Relaxed structures: Fd-3m Si(100) on Cmcm InPO4(011)

4 cells of Si(100) on 1 of InPO4(011), with [001] along [100]; the film is strained by −1.9% and −3.8% in the plane and +2.5% along its normal. The learned potential PET-MAD placed the film on the substrate, for up to three pairs of terminations. DFT then relaxed up to 6 Å on each side of the interface, with the rest of the substrate held and the rest of the film rigid, and the same atoms of each slab alone.

The slab of Cmcm InPO4(011) alone (14 In, 56 O and 14 P atoms), relaxed in r2SCAN+rVV10:
84
Lattice="5.3292 0 0 0 10.4464 0 0 0 32" pbc="T T F"
O 5.328 4.18 6.976
O 1.257 1.244 7.136
O 4.07 1.232 7.132
O 0.009 9.505 7.196
P 0.001 0.572 7.683
In 2.669 2.312 8.192
P 0.001 4.443 8.419
In 0.004 7.877 8.36
O 5.325 5.956 8.848
O 1.295 3.84 9.143
O 4.036 3.837 9.144
O 5.327 0.655 9.215
O 2.662 6.526 9.809
O 1.402 8.657 9.755
O 3.932 8.653 9.755
O 2.663 1.143 9.918
P 2.665 7.945 10.336
In 2.667 4.654 10.713
In 0.001 9.955 10.893
P 2.664 1.433 11.393
O 2.662 2.891 11.794
O 2.664 8.177 11.822
O 1.401 0.749 12.014
O 3.929 0.75 12.012
O 1.279 5.571 12.259
O 4.051 5.573 12.258
O 5.327 3.448 12.404
O 0 8.592 12.474
P 0 4.889 12.873
In 0 1.637 13.419
In 2.665 6.86 13.419
P 0 8.831 13.966
O 0 5.129 14.365
O 0 10.268 14.437
O 1.273 8.14 14.556
O 4.056 8.14 14.556
O 1.392 2.559 14.862
O 3.937 2.559 14.862
O 2.665 0.432 14.981
O 2.665 5.571 15.053
P 2.665 1.868 15.452
In 0 3.839 15.999
In 2.665 9.063 15.999
P 2.665 5.811 16.546
O 2.665 2.108 16.944
O 2.665 7.247 17.016
O 1.392 5.119 17.136
O 3.937 5.119 17.136
O 1.273 9.985 17.441
O 4.056 9.985 17.441
O 0 2.55 17.633
O 0 7.858 17.561
P 0 9.294 18.031
In 2.665 0.819 18.578
In 0 6.042 18.578
P 0 2.79 19.125
O 0 9.514 19.532
O 0 4.231 19.589
O 1.277 2.102 19.736
O 4.053 2.102 19.736
O 1.403 6.922 19.982
O 3.927 6.922 19.983
O 2.664 4.777 20.194
O 2.664 9.952 20.175
P 2.665 6.233 20.606
In 0 8.158 21.112
In 2.665 3.018 21.281
P 2.665 10.178 21.664
O 2.664 6.519 22.082
O 2.665 1.15 22.192
O 1.402 9.465 22.246
O 3.926 9.465 22.247
O 1.293 3.831 22.826
O 4.038 3.832 22.825
O 0 6.998 22.775
O 0 1.716 23.125
P 0 3.228 23.551
In 0 10.248 23.642
In 2.665 5.351 23.809
P 0 7.096 24.309
O 0.001 8.607 24.787
O 1.258 6.428 24.855
O 4.07 6.43 24.855
O 5.328 3.497 24.992

The strained slab of Fd-3m Si(100) alone (8 H and 68 Si atoms), relaxed in r2SCAN+rVV10:
76
Lattice="5.3292 0 0 0 10.4464 0 0 0 38.4" pbc="T T F"
Si 3.626 0.522 7.365
Si 3.626 5.746 7.364
Si 5.21 2.069 8.082
Si 5.21 7.292 8.082
Si 1.985 1.416 8.818
Si 1.984 6.639 8.818
Si 4.502 4.144 8.865
Si 4.502 9.367 8.865
Si 0.604 0.13 10.255
Si 3.126 2.854 10.268
Si 0.604 5.353 10.255
Si 3.126 8.077 10.267
Si 4.541 1.503 11.598
Si 4.541 6.726 11.598
Si 1.877 4.117 11.728
Si 1.877 9.34 11.728
Si 3.215 0.192 13.052
Si 0.55 2.803 13.052
Si 3.215 5.415 13.052
Si 0.55 8.026 13.052
Si 1.883 1.497 14.444
Si 4.547 4.109 14.444
Si 1.883 6.72 14.444
Si 4.547 9.332 14.444
Si 0.55 0.192 15.837
Si 3.215 2.803 15.837
Si 0.55 5.415 15.837
Si 3.215 8.026 15.837
Si 4.547 1.497 17.229
Si 1.883 4.109 17.229
Si 4.547 6.72 17.229
Si 1.883 9.332 17.229
Si 3.215 0.192 18.622
Si 0.55 2.803 18.622
Si 3.215 5.415 18.622
Si 0.55 8.026 18.622
Si 1.883 1.497 20.014
Si 4.547 4.109 20.014
Si 1.883 6.72 20.014
Si 4.547 9.332 20.014
Si 0.55 0.192 21.406
Si 3.215 2.803 21.406
Si 0.55 5.415 21.406
Si 3.215 8.026 21.406
Si 4.547 1.497 22.799
Si 1.883 4.109 22.799
Si 4.547 6.72 22.799
Si 1.883 9.332 22.799
Si 3.215 0.192 24.191
Si 0.55 2.803 24.191
Si 3.215 5.415 24.191
Si 0.55 8.026 24.191
Si 1.885 1.5 25.578
Si 4.55 4.111 25.578
Si 1.885 6.723 25.578
Si 4.55 9.335 25.578
Si 0.573 0.175 26.967
Si 3.238 2.787 26.967
Si 0.573 5.398 26.967
Si 3.238 8.01 26.967
Si 4.574 1.481 28.353
Si 1.909 4.093 28.353
Si 4.574 6.704 28.353
Si 1.909 9.316 28.353
Si 3.007 0.415 29.677
Si 0.343 3.026 29.677
Si 3.007 5.638 29.677
Si 0.343 8.25 29.677
H 1.975 1.467 29.864
H 4.64 4.078 29.864
H 1.975 6.69 29.864
H 4.64 9.302 29.864
H 3.359 0.043 31.071
H 0.694 2.655 31.071
H 3.359 5.266 31.071
H 0.694 7.878 31.071
